Relaxed structures: amorphous Al56Y24Si20 oxide

A learned potential made each cell by melting and quenching, and DFT then relaxed it at 0 K.

A cell of the glass, with its volume free (Al21O59Si7Y9), relaxed in r2SCAN+rVV10:
96
Lattice="10.6322 0 0 0 10.6322 0 0 0 10.6322" pbc="T T T"
O 7.985 1.49 0.049
O 9.417 9.861 0.033
O 4.183 2.475 0.159
Al 2.747 7.288 0.268
Al 2.784 1.633 0.807
Y 4.82 4.544 0.793
Al 9.255 0.701 0.922
Al 9.644 8.335 0.88
O 6.027 10.492 0.911
O 6.674 5.964 1.006
O 10.434 1.963 1.2
O 10.49 6.77 1.197
O 2.743 5.531 1.325
Si 1.554 4.45 1.387
Al 1.954 9.368 1.539
O 2.137 2.99 1.724
O 2.624 0.307 1.945
O 8.169 7.981 1.91
O 2.879 7.939 2
O 0.263 9.151 2.239
Si 7.203 6.69 2.342
O 8.628 0.144 2.432
O 0.398 4.504 2.545
Al 0.192 2.739 2.836
Y 6.506 9.628 2.872
O 5.079 4.467 2.987
O 5.874 7.349 3.012
O 8.163 5.664 3.166
Y 10.257 6.506 3.304
O 9.127 2.575 3.524
Y 3.753 6.637 3.629
Si 8.745 1.02 3.798
Al 10.614 9.561 3.978
O 1.231 2.084 4.078
O 4.821 10.015 4.113
Y 3.055 0.654 4.184
O 7.265 0.743 4.342
O 4 2.47 4.43
Si 4.999 3.693 4.43
O 1.526 6.326 4.495
O 9.475 8.363 4.511
O 1.573 9.259 4.614
O 9.911 0.345 4.666
O 6.381 3.064 5.138
Y 8.238 4.309 5.059
O 6.865 8.694 5.164
O 10.441 4.13 5.321
O 4.545 4.944 5.399
O 3.808 7.995 5.383
O 8.394 6.478 5.618
Si 8.285 8.109 5.629
Al 1.027 2.788 5.662
Al 5.22 9.264 5.737
Al 1.002 5.325 5.817
Al 6.797 1.43 5.868
Si 2.524 8.878 5.89
O 2.145 4.058 6.272
O 3.09 10.335 6.305
O 5.795 0.206 6.578
O 0.832 1.57 6.852
O 8.258 1.638 6.863
Al 3.737 4.484 6.919
O 8.032 4.384 7.179
O 8.608 8.487 7.185
O 0.479 6.046 7.316
O 1.879 8.342 7.293
Al 9.888 1.245 7.504
O 5.105 8.616 7.617
O 3.557 6.09 7.723
Y 8.811 6.284 7.76
O 4.316 3.216 7.902
Al 1.907 6.753 8.065
Al 5.525 10.248 8.214
O 10.196 10.321 8.219
Al 4.98 7.075 8.534
Y 1.882 10.409 8.493
O 6.676 6.576 8.703
Y 7.799 3.014 8.771
O 3.986 0.308 8.871
O 9.897 2.382 8.914
Al 8.966 9.241 8.882
O 6.127 1.369 9.091
Al 4.457 2.021 9.107
O 7.185 9.864 9.183
O 1.498 6.587 9.736
O 9.488 7.639 9.657
O 8.918 5.141 9.781
O 6.318 4.104 9.944
O 1.748 1.522 9.997
Al 7.208 5.598 10.049
Al 0.372 2.59 10.204
Al 10.461 6.025 10.234
O 4.287 6.877 10.152
Si 6.818 0.438 10.303
O 2.061 9.022 10.444
O 0.711 4.32 10.594

A cell of the glass, with its volume free (Al21O61Si8Y9), relaxed in r2SCAN+rVV10:
99
Lattice="10.5558 0 0 0 10.5558 0 0 0 10.5558" pbc="T T T"
Al 8.74 4.564 0.133
Al 2.594 0.806 0.249
Al 8.942 1.131 0.162
O 9.531 2.986 0.213
Al 0.844 5.806 0.269
O 1.938 9.75 0.324
Al 2.784 3.826 0.457
Y 7.452 8.15 0.518
Y 5.841 0.466 0.66
O 1.531 7.299 0.677
Al 5.088 5.065 0.825
Al 0.556 8.801 0.756
O 1.961 2.366 0.929
O 7.965 10.299 0.916
O 8.297 5.827 1.295
O 10.226 0.902 1.403
Al 0.25 2.588 1.423
O 0.761 4.592 1.519
Y 3.464 8.383 1.558
O 5.22 6.652 1.689
O 3.494 4.648 1.838
O 3.502 0.388 1.876
O 6.133 4.079 1.924
O 5.599 9.278 2.051
O 8.062 2.227 2.443
O 0.101 8.944 2.424
O 8.151 8.011 2.623
O 5.554 1.674 2.689
Si 8.472 6.44 2.813
Si 6.646 2.902 2.863
Y 8.951 10.216 2.949
Si 4.069 1.142 3.164
O 10.495 2.979 3.168
Al 0.454 4.718 3.29
Al 5.591 6.331 3.37
O 2.57 8.038 3.407
O 9.848 5.967 3.481
Al 3.347 4.23 3.555
O 7.244 5.817 3.695
O 3.296 2.424 3.767
Al 5.772 9.322 3.799
Al 1.07 8.813 3.863
Al 8.913 2.637 4.046
O 1.819 4.516 4.325
O 4.569 5.233 4.337
O 1.568 10.494 4.307
O 4.398 10.517 4.297
O 5.34 7.744 4.418
O 7.153 10.131 4.433
O 7.064 3.119 4.455
O 9.344 1.08 4.736
Y 1.1 1.997 5.024
O 10.357 8.53 5.08
Al 2.964 10.228 5.348
O 9.521 3.683 5.366
Y 7.558 5.033 5.781
Y 4.093 6.781 5.965
O 8.169 7.126 5.958
O 2.848 8.664 6.094
Y 7.643 0.612 6.236
Si 9.34 8.144 6.244
O 2.773 1.113 6.303
O 0.208 1.89 7.117
Al 9.841 3.546 7.121
O 8.781 9.51 7.09
O 5.811 5.514 7.204
O 5.626 0.149 7.485
O 0.813 4.446 7.471
O 8.842 4.974 7.512
O 5.383 8.025 7.481
O 8.262 2.501 7.565
O 3.448 4.316 7.691
O 10.156 7.614 7.655
Al 2.231 8.568 7.742
O 2.373 6.727 7.799
O 0.893 9.802 7.924
Y 3.909 1.687 8.035
O 5.772 2.959 8.102
Si 2.087 5.111 8.126
Si 0.627 0.879 8.313
Si 5.116 9.401 8.34
Al 6.207 6.777 8.4
Al 9.212 6.342 8.463
O 3.509 9.441 8.546
Al 4.986 4.509 8.622
Al 9.805 9.259 8.598
Si 7.244 2.809 8.811
O 7.763 7.16 9.027
O 1.869 1.438 9.133
O 9.808 0.51 9.176
O 7.393 4.197 9.641
O 5.294 5.973 9.695
O 2.012 4.933 9.791
O 5.866 9.192 9.779
O 7.341 1.599 9.891
O 9.948 5.635 9.882
O 4.185 1.016 10.036
O 4.368 3.786 10.217
O 9.738 8.584 10.215

A cell of the glass, with its volume free (Al21O59Si7Y9), relaxed in r2SCAN+rVV10:
96
Lattice="10.5531 0 0 0 10.5531 0 0 0 10.5531" pbc="T T T"
Si 8.914 5.828 0.015
O 1.367 8.685 0.182
O 0.635 2.128 0.29
Y 9.628 9.315 0.275
Al 3.742 3.84 0.512
O 9.666 4.475 0.484
Al 9.452 2.529 0.584
O 7.35 5.873 0.617
Y 4.28 0.114 0.757
O 4.756 5.213 0.837
O 8.931 0.69 0.865
O 9.556 6.979 0.997
O 6.794 3.066 1.243
O 2.274 4.13 1.337
O 4.198 2.403 1.534
Y 0.863 5.609 1.559
O 3.811 8.66 1.694
O 7.489 8.868 1.663
Al 1.813 9.132 1.865
O 2.475 0.208 1.963
O 6.04 0.572 2.194
O 0.06 9.725 2.183
O 9.24 2.552 2.35
Y 1.895 2.239 2.404
Al 5.759 2.312 2.39
Al 9.653 0.68 2.546
Y 7.793 6.92 2.608
O 1.57 7.483 2.665
Si 6.956 9.933 2.753
O 5.636 6.431 2.899
Al 4.638 7.913 2.989
O 0.615 4.166 3.449
O 8.249 10.49 3.6
O 5.908 9.065 3.732
O 0.188 1.425 3.825
O 9.852 6.957 3.801
Al 9.701 3.089 3.962
O 5.804 2.78 4.079
Si 0.826 7.472 4.132
O 2.97 1.775 4.33
Al 4.775 5.702 4.303
O 3.457 4.451 4.405
O 8.532 4.59 4.465
O 4.041 7.326 4.55
Al 1.699 4.606 4.789
O 7.474 7.229 4.824
Al 4.185 2.844 4.915
O 1.27 8.817 4.904
O 8.369 2.187 5.048
Al 8.87 6.214 5.145
O 1.509 6.313 5.07
Al 7.145 3.606 5.215
Al 8.41 0.432 5.337
Y 1.537 0.436 5.394
O 5.866 4.957 5.426
Al 6.294 8.367 5.411
O 1.024 3.394 5.863
O 7.12 9.841 6.038
O 9.928 10.548 6.129
Y 2.827 7.846 6.409
O 9.67 6.589 6.535
O 4.457 2.7 6.629
O 3.163 10.083 6.58
O 5.314 7.879 6.782
O 7.211 3.56 7.021
Si 0.793 3.055 7.42
O 3.262 5.802 7.402
Y 5.162 4.596 7.529
O 9.928 2.29 7.63
Al 9.655 0.174 7.833
O 7.96 0.828 7.841
O 1.774 1.799 7.836
Al 7.2 9.807 7.844
Y 4.063 0.975 7.94
Al 8.254 2.566 7.93
Al 9.694 7.43 7.973
O 0.845 7.866 8.253
O 8.756 8.995 8.277
O 0.899 4.329 8.352
Al 5.022 8.049 8.503
Al 2.398 5.074 8.757
O 3.32 8.241 8.846
O 5.76 9.614 8.793
O 8.933 6.329 9.083
O 0.111 0.009 9.193
O 5.649 6.611 9.239
O 3.565 3.872 9.31
O 6.27 4.202 9.517
Si 1.899 7.803 9.5
Al 1.346 1.183 9.558
O 5.652 1.632 9.712
O 8.233 2.67 9.712
O 2.963 0.612 9.754
O 1.949 6.252 10.036
Si 6.664 2.744 10.234
Si 5.934 5.552 10.409

A cell of the glass, with its volume free (Al21O59Si7Y9), relaxed in r2SCAN+rVV10:
96
Lattice="10.3747 0 0 0 10.3747 0 0 0 10.3747" pbc="T T T"
Si 2.311 4.807 0.101
O 2.533 6.403 0.056
O 2.972 10.236 0.198
O 7.843 2.573 0.42
Y 0.955 9.669 0.359
Al 6.164 8.627 0.587
O 6.77 10.256 0.728
Y 5.551 3.624 0.819
Al 9.499 1.738 1.011
Al 3.718 7.363 1.155
O 9.905 6.302 1.285
Al 9.059 7.842 1.334
O 0.898 1.308 1.374
O 7.335 7.521 1.414
O 9.807 3.404 1.678
O 1.836 4.78 1.783
O 7.186 4.79 1.894
O 4.728 5.925 1.962
Al 1.096 6.465 2.069
O 2.258 7.794 2.132
O 4.905 8.519 2.085
O 9.886 9.088 2.155
Al 7.069 0.536 2.301
Al 6.476 6.315 2.319
Al 2.109 1.074 2.634
O 8.753 1.053 2.588
O 6.22 2.06 2.741
Al 0.847 3.61 2.715
O 4.232 3.579 2.82
O 3.839 0.94 2.861
Y 8.16 3.442 3.302
Si 4.704 2.15 3.435
O 6.676 9.716 3.478
O 1.817 2.523 3.627
Al 4.318 5.169 3.606
Si 5.46 8.688 3.609
Al 9.846 10.173 3.622
O 1.284 10.276 3.634
O 0.543 6.669 3.774
O 6.063 7.142 3.858
O 10.228 4.216 4.061
O 8.25 5.751 4.184
Y 2.1 8.365 4.43
Si 9.857 5.734 4.571
O 3.179 6.041 4.566
O 5.713 4.789 4.725
O 4.377 9.034 4.752
O 9.491 8.993 4.863
O 9.66 1.276 5.09
O 4.782 2.207 5.069
Al 6.833 6.209 5.248
O 7.53 2.768 5.355
O 7.232 0.134 5.845
Y 1.483 1.859 5.774
Si 8.256 1.421 5.948
Al 5.941 3.433 6.047
Al 8.201 8.974 5.988
O 2.245 10.154 6.086
O 9.927 5.864 6.156
O 7.194 7.615 6.202
Y 4.864 0.319 6.401
O 1.881 7.677 6.613
Y 2.928 5.728 6.673
O 1.699 3.931 6.843
O 7.083 5.059 6.775
O 4.633 4.253 7.3
Al 8.783 5.319 7.321
Si 2.075 9.118 7.344
O 5.97 2.242 7.44
O 8.6 1.381 7.522
O 4.861 6.777 7.647
O 8.857 9.178 7.695
O 0.678 1.751 7.797
O 3.47 1.48 7.866
Al 5.841 5.4 8.063
O 3.514 9.119 8.075
Al 9.966 0.422 8.231
Al 0.625 3.455 8.166
O 9.313 3.966 8.252
Al 4.454 2.835 8.421
O 0.943 9.574 8.405
Al 5.105 8.277 8.529
O 5.539 10.086 8.475
O 8.729 6.469 8.62
Si 8.469 8.052 8.83
Y 7.13 1.175 9.202
O 6.901 8.181 9.237
Al 3.96 0.404 9.275
O 6.473 4.799 9.556
O 1.011 4.235 9.711
O 9.527 0.7 9.928
O 5.043 1.892 9.879
O 3.614 3.992 9.937
O 9.395 8.418 10.094
O 4.731 7.904 10.199
Y 8.741 4.686 10.366
